Relaxed structures from a DFT study of B on Ge's site at the 30° Shockley partial in Ge (Fd-3m)

They can include metastable forms and reference structures, such as a clean host or a free molecule. Learned potentials proposed many of the starting structures, and made any amorphous part.

The defect in the dipole's cell (BGe575, charge -1), relaxed in r2SCAN:
576
Lattice="21.4749 -19.7064 0.976 20.3655 19.7064 -0.8394 0 0 16.0607" pbc="T T T"
Ge 12.514 9.425 -0.337
Ge 28.787 10.22 -0.262
Ge 17.228 6.145 -0.162
Ge 26.501 6.959 -0.189
Ge 26.477 9.406 -0.198
Ge 14.853 10.24 -0.214
Ge 14.877 12.712 -0.189
Ge 17.284 3.686 -0.094
Ge 24.278 3.684 -0.066
Ge 24.197 6.137 -0.135
Ge 19.551 6.957 -0.134
Ge 19.528 9.416 -0.149
Ge 21.849 10.232 -0.145
Ge 21.854 12.691 -0.114
Ge 17.219 13.52 -0.124
Ge 24.17 13.51 -0.141
Ge 24.204 15.967 -0.074
Ge 21.967 2.862 -0.046
Ge 17.275 15.982 -0.043
Ge 19.617 16.809 -0.02
Ge 19.754 -0.415 0.087
Ge 15.201 0.402 0.073
Ge 22.054 0.406 0.066
Ge 12.936 -0.434 0.154
Ge 12.97 -2.906 0.287
Ge 26.893 -2.857 0.266
Ge 29.328 -6.944 0.425
Ge 10.749 -6.311 0.462
Ge 31.662 -6.083 0.527
Ge 10.741 -3.903 0.46
Ge 31.664 -3.585 0.466
Ge 8.417 -7.049 0.593
Ge 6.142 -2.901 0.704
Ge 34.028 -2.805 0.883
Ge 6.202 -0.414 0.879
Ge 3.945 0.425 0.978
Ge 41.287 -0.424 1.112
Ge 39.003 0.42 1.175
Ge 4.228 2.885 1.203
Ge 6.599 3.686 1.282
Ge 34.236 -0.347 1.351
Ge 6.646 6.154 1.368
Ge 34.464 3.766 1.537
Ge 34.575 6.199 1.556
Ge 8.996 6.941 1.579
Ge 11.346 10.274 1.641
Ge 13.713 6.136 1.747
Ge 29.993 6.945 1.729
Ge 29.958 9.394 1.718
Ge 9.6 -0.657 1.795
Ge 11.435 2.808 1.753
Ge 13.757 3.67 1.832
Ge 27.68 6.15 1.798
Ge 16.042 6.96 1.828
Ge 16.03 9.425 1.807
Ge 25.319 10.221 1.82
Ge 25.316 12.671 1.845
Ge 18.466 2.862 1.938
Ge 25.47 2.873 1.945
Ge 20.781 3.679 1.943
Ge 27.776 3.702 1.898
Ge 20.719 6.136 1.883
Ge 23.034 6.952 1.873
Ge 23.006 9.406 1.859
Ge 18.36 10.238 1.855
Ge 18.374 12.7 1.887
Ge 20.701 13.517 1.904
Ge 30.097 -0.374 2.027
Ge 25.568 0.418 2.022
Ge 32.111 3.119 1.96
Ge 20.75 15.976 1.979
Ge 23.074 16.805 1.958
Ge 16.29 -0.422 2.134
Ge 23.267 -0.412 2.062
Ge 11.749 0.38 2.134
Ge 18.59 0.407 2.092
Ge 18.753 -16.812 2.195
Ge 21.078 -15.986 2.171
Ge 21.134 -13.526 2.248
Ge 21.075 -3.688 2.21
Ge 16.422 -2.879 2.225
Ge 23.388 -2.866 2.214
Ge 16.514 -12.691 2.307
Ge 23.461 -12.708 2.263
Ge 16.519 -10.243 2.334
Ge 23.48 -10.246 2.296
Ge 18.831 -9.421 2.293
Ge 25.809 -9.43 2.344
Ge 18.813 -6.967 2.28
Ge 25.801 -6.964 2.322
Ge 14.171 -6.173 2.348
Ge 21.127 -6.145 2.268
Ge 14.13 -3.718 2.293
Ge 28.09 -3.671 2.318
Ge 28.128 -6.138 2.404
Ge 9.582 -3.015 2.434
Ge 30.405 -2.802 2.396
Ge 32.223 0.699 2.367
Ge 30.492 -10.277 2.51
Ge 11.893 -9.474 2.461
Ge 11.881 -7.034 2.482
Ge 32.841 -6.944 2.571
Ge 7.259 -6.227 2.613
Ge 7.278 -3.787 2.656
Ge 35.188 -6.151 2.782
Ge 7.577 0.371 2.803
Ge 35.227 -3.679 2.87
Ge 37.6 -2.889 2.948
Ge 2.826 -0.428 2.979
Ge 0.542 0.416 3.04
Ge 37.879 -0.43 3.174
Ge 35.626 0.42 3.271
Ge 7.799 2.821 3.272
Ge 35.681 2.906 3.45
Ge 10.176 6.081 3.624
Ge 33.362 6.946 3.569
Ge 10.172 3.583 3.686
B 31.099 3.871 3.701
Ge 31.091 5.964 3.689
Ge 12.511 6.939 3.725
Ge 12.515 9.425 3.679
Ge 28.796 10.222 3.734
Ge 29.144 3.021 3.842
Ge 26.521 6.957 3.821
Ge 26.484 9.407 3.814
Ge 14.851 10.246 3.801
Ge 14.87 12.72 3.829
Ge 14.953 2.853 3.884
Ge 17.277 3.679 3.923
Ge 24.269 3.681 3.931
Ge 17.221 6.139 3.854
Ge 24.211 6.137 3.876
Ge 19.545 6.955 3.881
Ge 19.527 9.415 3.865
Ge 21.848 10.233 3.869
Ge 21.86 12.692 3.898
Ge 17.212 13.522 3.898
Ge 24.18 13.511 3.87
Ge 24.225 15.97 3.935
Ge 28.95 0.521 3.997
Ge 21.964 2.862 3.959
Ge 17.261 15.984 3.981
Ge 19.601 16.809 4.002
Ge 19.799 -0.416 4.088
Ge 26.691 -0.366 4.078
Ge 15.076 0.4 4.122
Ge 22.099 0.406 4.064
Ge 22.21 -16.817 4.172
Ge 17.622 -15.977 4.224
Ge 24.553 -15.989 4.196
Ge 17.593 -3.704 4.232
Ge 24.581 -3.674 4.245
Ge 19.897 -2.874 4.204
Ge 12.768 -0.459 4.232
Ge 17.667 -13.52 4.293
Ge 24.616 -13.527 4.275
Ge 19.983 -12.7 4.265
Ge 26.957 -12.715 4.341
Ge 19.994 -10.241 4.296
Ge 22.315 -9.42 4.299
Ge 15.335 -6.996 4.342
Ge 22.3 -6.96 4.285
Ge 17.642 -6.161 4.288
Ge 24.624 -6.138 4.313
Ge 12.972 -2.907 4.309
Ge 26.899 -2.826 4.283
Ge 13.04 -10.319 4.432
Ge 26.985 -10.244 4.366
Ge 15.342 -9.453 4.35
Ge 29.334 -6.944 4.438
Ge 29.324 -9.429 4.488
Ge 10.7 -6.18 4.485
Ge 31.672 -6.085 4.537
Ge 10.684 -3.716 4.492
Ge 31.682 -3.589 4.472
Ge 8.41 -7.036 4.601
Ge 6.185 -2.931 4.709
Ge 6.398 -0.463 4.825
Ge 34.065 -2.828 4.876
Ge 4.096 0.405 4.942
Ge 32.299 0.694 4.915
Ge 41.219 -0.424 5.173
Ge 38.933 0.418 5.245
Ge 4.25 2.875 5.207
Ge 34.425 -0.388 5.252
Ge 6.613 3.677 5.277
Ge 32.15 3.11 5.364
Ge 6.655 6.148 5.372
Ge 34.507 3.775 5.452
Ge 34.586 6.208 5.536
Ge 9.001 6.939 5.589
Ge 29.986 6.948 5.678
Ge 29.956 9.395 5.714
Ge 11.345 10.275 5.656
Ge 11.404 2.791 5.784
Ge 27.777 3.699 5.81
Ge 13.702 6.124 5.766
Ge 27.678 6.149 5.829
Ge 16.035 6.952 5.844
Ge 16.027 9.419 5.819
Ge 25.318 10.218 5.832
Ge 30.277 -0.343 5.918
Ge 18.471 2.863 5.95
Ge 25.468 2.875 5.928
Ge 13.739 3.652 5.852
Ge 20.722 6.137 5.894
Ge 23.035 6.951 5.88
Ge 23.006 9.405 5.871
Ge 18.359 10.232 5.869
Ge 18.378 12.694 5.898
Ge 25.309 12.668 5.866
Ge 20.706 13.515 5.915
Ge 20.784 3.68 5.953
Ge 20.758 15.975 5.986
Ge 23.085 16.806 5.964
Ge 16.328 -0.424 6.099
Ge 23.238 -0.412 6.106
Ge 18.618 0.408 6.072
Ge 25.529 0.42 6.076
Ge 18.738 -16.814 6.217
Ge 21.067 -15.984 6.196
Ge 21.072 -3.689 6.225
Ge 16.427 -2.881 6.231
Ge 23.383 -2.867 6.229
Ge 21.128 -13.525 6.266
Ge 16.523 -12.685 6.314
Ge 23.456 -12.702 6.282
Ge 16.522 -10.238 6.345
Ge 23.48 -10.24 6.311
Ge 18.833 -9.419 6.308
Ge 18.812 -6.965 6.298
Ge 25.809 -6.955 6.336
Ge 21.125 -6.145 6.285
Ge 14.136 -3.721 6.312
Ge 28.111 -3.65 6.327
Ge 11.574 0.354 6.256
Ge 11.893 -9.479 6.438
Ge 25.812 -9.423 6.36
Ge 11.885 -7.041 6.441
Ge 14.176 -6.176 6.353
Ge 28.14 -6.124 6.413
Ge 30.44 -2.781 6.397
Ge 30.493 -10.279 6.524
Ge 32.835 -6.944 6.59
Ge 7.251 -6.233 6.632
Ge 9.549 -3.004 6.583
Ge 7.255 -3.795 6.705
Ge 35.179 -6.149 6.806
Ge 35.216 -3.676 6.899
Ge 2.894 -0.425 6.935
Ge 7.39 0.409 6.928
Ge 37.58 -2.881 6.975
Ge 0.608 0.417 7.009
Ge 37.732 -0.411 7.239
Ge 9.528 -0.651 7.258
Ge 7.761 2.844 7.306
Ge 35.429 0.454 7.355
Ge 35.599 2.922 7.45
Ge 31.171 3.695 7.611
Ge 10.166 6.085 7.643
Ge 33.424 7.002 7.571
Ge 10.153 3.589 7.708
Ge 31.129 6.152 7.686
Ge 12.506 6.939 7.742
Ge 12.514 9.424 7.693
Ge 28.786 10.22 7.73
Ge 26.502 6.957 7.833
Ge 26.478 9.404 7.829
Ge 14.853 10.239 7.814
Ge 14.877 12.711 7.838
Ge 29.082 0.461 7.943
Ge 14.969 2.852 7.896
Ge 28.88 2.911 7.858
Ge 17.284 3.686 7.935
Ge 24.278 3.684 7.93
Ge 17.228 6.146 7.867
Ge 24.197 6.138 7.891
Ge 19.551 6.958 7.895
Ge 19.528 9.417 7.881
Ge 21.849 10.232 7.884
Ge 21.853 12.691 7.916
Ge 17.219 13.519 7.906
Ge 24.17 13.51 7.887
Ge 21.967 2.862 7.968
Ge 17.276 15.981 7.985
Ge 24.203 15.967 7.955
Ge 19.617 16.809 8.01
Ge 19.754 -0.415 8.115
Ge 26.776 -0.402 8.057
Ge 15.201 0.402 8.102
Ge 22.053 0.406 8.09
Ge 22.226 -16.817 8.18
Ge 17.572 -15.985 8.234
Ge 24.566 -15.991 8.2
Ge 17.589 -3.694 8.249
Ge 19.893 -2.87 8.22
Ge 12.936 -0.434 8.183
Ge 17.65 -13.526 8.308
Ge 24.623 -13.528 8.282
Ge 19.971 -12.707 8.282
Ge 19.989 -10.246 8.311
Ge 22.311 -9.426 8.315
Ge 22.299 -6.965 8.299
Ge 17.639 -6.151 8.304
Ge 24.622 -6.146 8.326
Ge 24.573 -3.685 8.256
Ge 12.97 -2.906 8.316
Ge 26.894 -2.855 8.294
Ge 26.964 -12.723 8.35
Ge 13.048 -10.257 8.445
Ge 26.986 -10.25 8.378
Ge 15.357 -9.433 8.365
Ge 15.334 -6.982 8.359
Ge 29.323 -9.43 8.501
Ge 29.328 -6.944 8.454
Ge 10.749 -6.311 8.488
Ge 10.741 -3.903 8.488
Ge 31.666 -3.587 8.492
Ge 8.416 -7.049 8.606
Ge 31.663 -6.085 8.556
Ge 6.142 -2.901 8.733
Ge 34.037 -2.828 8.911
Ge 6.201 -0.414 8.91
Ge 3.944 0.425 9.008
Ge 41.286 -0.424 9.142
Ge 39.001 0.418 9.202
Ge 4.226 2.885 9.235
Ge 6.598 3.685 9.314
Ge 34.255 -0.38 9.379
Ge 6.646 6.154 9.399
Ge 34.55 3.767 9.526
Ge 34.575 6.206 9.565
Ge 8.996 6.94 9.61
Ge 32.243 3.004 9.712
Ge 29.964 7.002 9.697
Ge 29.945 9.439 9.724
Ge 11.346 10.272 9.671
Ge 9.6 -0.658 9.825
Ge 11.437 2.808 9.784
Ge 13.714 6.136 9.777
Ge 27.67 6.154 9.833
Ge 16.03 9.426 9.838
Ge 25.32 10.223 9.846
Ge 13.758 3.67 9.863
Ge 27.721 3.7 9.88
Ge 20.719 6.136 9.912
Ge 16.043 6.96 9.858
Ge 23.032 6.952 9.899
Ge 23.007 9.407 9.887
Ge 18.36 10.237 9.886
Ge 18.374 12.7 9.918
Ge 25.316 12.672 9.874
Ge 20.702 13.517 9.934
Ge 30.09 -0.387 10.045
Ge 25.559 0.412 10.044
Ge 18.47 2.863 9.965
Ge 25.428 2.869 9.953
Ge 20.786 3.68 9.966
Ge 20.75 15.977 10.01
Ge 23.074 16.805 9.989
Ge 23.259 -0.415 10.089
Ge 18.592 0.408 10.12
Ge 18.737 -16.813 10.214
Ge 21.066 -15.987 10.198
Ge 21.072 -3.69 10.238
Ge 23.384 -2.87 10.242
Ge 16.291 -0.42 10.163
Ge 11.749 0.38 10.164
Ge 21.131 -13.528 10.277
Ge 16.517 -12.69 10.335
Ge 23.459 -12.71 10.294
Ge 23.478 -10.248 10.325
Ge 18.833 -9.421 10.322
Ge 18.813 -6.966 10.309
Ge 21.126 -6.147 10.297
Ge 14.131 -3.714 10.322
Ge 28.086 -3.676 10.347
Ge 16.424 -2.877 10.255
Ge 16.521 -10.24 10.362
Ge 25.808 -9.432 10.373
Ge 25.799 -6.967 10.352
Ge 14.173 -6.168 10.376
Ge 28.127 -6.143 10.433
Ge 30.406 -2.814 10.426
Ge 32.237 0.655 10.387
Ge 30.492 -10.278 10.54
Ge 11.897 -9.466 10.484
Ge 11.882 -7.028 10.509
Ge 9.583 -3.016 10.463
Ge 32.841 -6.947 10.601
Ge 7.261 -6.232 10.636
Ge 7.279 -3.791 10.683
Ge 35.19 -6.161 10.813
Ge 7.577 0.37 10.834
Ge 35.234 -3.694 10.9
Ge 37.604 -2.894 10.979
Ge 2.826 -0.427 11.009
Ge 0.54 0.416 11.07
Ge 37.887 -0.435 11.205
Ge 35.63 0.401 11.304
Ge 7.799 2.82 11.302
Ge 35.683 2.887 11.482
Ge 33.427 7.007 11.598
Ge 10.172 3.582 11.716
Ge 31.103 3.876 11.725
Ge 10.176 6.08 11.654
Ge 31.09 6.284 11.721
Ge 12.515 9.425 11.71
Ge 12.512 6.939 11.756
Ge 26.481 9.415 11.845
Ge 14.852 10.244 11.834
Ge 28.793 10.23 11.764
Ge 14.958 2.854 11.915
Ge 28.871 2.893 11.891
Ge 17.222 6.14 11.884
Ge 24.205 6.139 11.906
Ge 19.546 6.954 11.912
Ge 26.511 6.965 11.851
Ge 19.528 9.415 11.895
Ge 21.85 10.232 11.899
Ge 14.871 12.718 11.863
Ge 21.861 12.692 11.929
Ge 17.212 13.521 11.93
Ge 24.181 13.511 11.9
Ge 28.907 0.422 12.028
Ge 21.959 2.863 11.989
Ge 17.283 3.679 11.954
Ge 24.262 3.683 11.961
Ge 17.262 15.983 12.014
Ge 24.225 15.97 11.965
Ge 19.601 16.809 12.033
Ge 19.8 -0.413 12.118
Ge 26.643 -0.411 12.108
Ge 22.098 0.408 12.094
Ge 22.199 -16.817 12.202
Ge 24.546 -15.99 12.226
Ge 19.899 -2.869 12.234
Ge 15.078 0.4 12.152
Ge 17.621 -15.981 12.257
Ge 17.662 -13.524 12.324
Ge 24.614 -13.528 12.305
Ge 19.979 -12.704 12.296
Ge 19.99 -10.245 12.326
Ge 22.31 -9.428 12.33
Ge 22.292 -6.969 12.315
Ge 17.651 -6.151 12.318
Ge 24.614 -6.154 12.343
Ge 17.597 -3.697 12.262
Ge 24.562 -3.695 12.275
Ge 12.973 -2.906 12.339
Ge 26.876 -2.86 12.314
Ge 12.77 -0.458 12.262
Ge 26.956 -12.716 12.371
Ge 26.983 -10.245 12.396
Ge 15.365 -9.425 12.38
Ge 15.345 -6.975 12.372
Ge 13.066 -10.269 12.462
Ge 29.323 -9.431 12.518
Ge 29.333 -6.946 12.469
Ge 10.702 -6.178 12.515
Ge 10.685 -3.715 12.522
Ge 31.683 -3.596 12.503
Ge 8.409 -7.029 12.631
Ge 31.671 -6.09 12.568
Ge 6.188 -2.937 12.74
Ge 34.072 -2.851 12.907
Ge 6.399 -0.467 12.855
Ge 4.097 0.403 12.972
Ge 32.308 0.65 12.958
Ge 41.22 -0.424 13.204
Ge 4.249 2.874 13.235
Ge 34.442 -0.418 13.287
Ge 38.933 0.416 13.279
Ge 6.612 3.677 13.306
Ge 6.655 6.148 13.403
Ge 34.574 3.776 13.516
Ge 34.583 6.212 13.586
Ge 9.001 6.939 13.62
Ge 32.279 2.995 13.668
Ge 11.345 10.274 13.687
Ge 11.405 2.79 13.814
Ge 13.703 6.124 13.797
Ge 29.959 7.008 13.772
Ge 29.944 9.443 13.769
Ge 13.741 3.651 13.882
Ge 27.714 3.703 13.899
Ge 20.721 6.137 13.926
Ge 27.664 6.156 13.856
Ge 16.036 6.951 13.875
Ge 23.035 6.951 13.914
Ge 16.028 9.418 13.851
Ge 23.006 9.405 13.903
Ge 18.36 10.231 13.9
Ge 25.318 10.221 13.866
Ge 18.379 12.694 13.93
Ge 25.31 12.669 13.897
Ge 20.707 13.515 13.945
Ge 30.265 -0.358 13.959
Ge 18.475 2.864 13.983
Ge 25.423 2.87 13.981
Ge 20.79 3.681 13.99
Ge 20.759 15.975 14.017
Ge 23.086 16.806 13.994
Ge 16.329 -0.422 14.13
Ge 23.23 -0.417 14.138
Ge 18.62 0.409 14.104
Ge 25.52 0.414 14.113
Ge 21.059 -15.986 14.231
Ge 18.727 -16.815 14.259
Ge 21.126 -13.526 14.298
Ge 16.523 -12.686 14.347
Ge 23.454 -12.704 14.313
Ge 23.478 -10.242 14.342
Ge 18.834 -9.42 14.34
Ge 18.811 -6.966 14.33
Ge 21.123 -6.147 14.317
Ge 14.137 -3.717 14.343
Ge 21.068 -3.691 14.257
Ge 16.429 -2.878 14.262
Ge 23.379 -2.871 14.261
Ge 11.575 0.353 14.287
Ge 16.523 -10.237 14.378
Ge 25.81 -9.426 14.391
Ge 25.806 -6.959 14.367
Ge 14.179 -6.171 14.385
Ge 28.138 -6.131 14.444
Ge 28.103 -3.658 14.359
Ge 30.435 -2.795 14.428
Ge 11.897 -9.47 14.476
Ge 11.887 -7.033 14.474
Ge 30.493 -10.279 14.555
Ge 32.835 -6.944 14.622
Ge 9.55 -3.005 14.614
Ge 7.254 -6.239 14.67
Ge 7.257 -3.799 14.739
Ge 35.179 -6.15 14.841
Ge 35.215 -3.677 14.941
Ge 37.578 -2.88 15.007
Ge 2.895 -0.426 14.966
Ge 0.609 0.416 15.04
Ge 7.391 0.408 14.958
Ge 9.529 -0.652 15.288
Ge 37.732 -0.41 15.273
Ge 7.762 2.843 15.335
Ge 35.429 0.457 15.391
Ge 35.6 2.925 15.539
Ge 33.425 7.002 15.623
Ge 10.153 3.59 15.737
Ge 10.166 6.085 15.674
Ge 31.129 6.155 15.738
Ge 31.174 3.697 15.807
Ge 12.506 6.94 15.773
Ge 14.969 2.852 15.927
Ge 28.877 2.909 15.908
Ge 29.079 0.459 15.987
Ge 26.774 -0.403 16.09
Ge 22.228 -16.817 16.21
Ge 24.568 -15.991 16.229
Ge 17.574 -15.984 16.293
Ge 17.651 -13.526 16.345
Ge 24.623 -13.529 16.313
Ge 19.971 -12.706 16.314
Ge 19.989 -10.246 16.344
Ge 22.31 -9.426 16.347
Ge 22.299 -6.965 16.33
Ge 17.639 -6.151 16.336
Ge 17.589 -3.694 16.281
Ge 24.571 -3.685 16.288
Ge 19.893 -2.871 16.253
Ge 26.964 -12.723 16.381
Ge 26.987 -10.249 16.409
Ge 15.357 -9.433 16.398
Ge 15.334 -6.982 16.391
Ge 24.621 -6.146 16.358
Ge 13.048 -10.257 16.481
Ge 29.324 -9.43 16.532
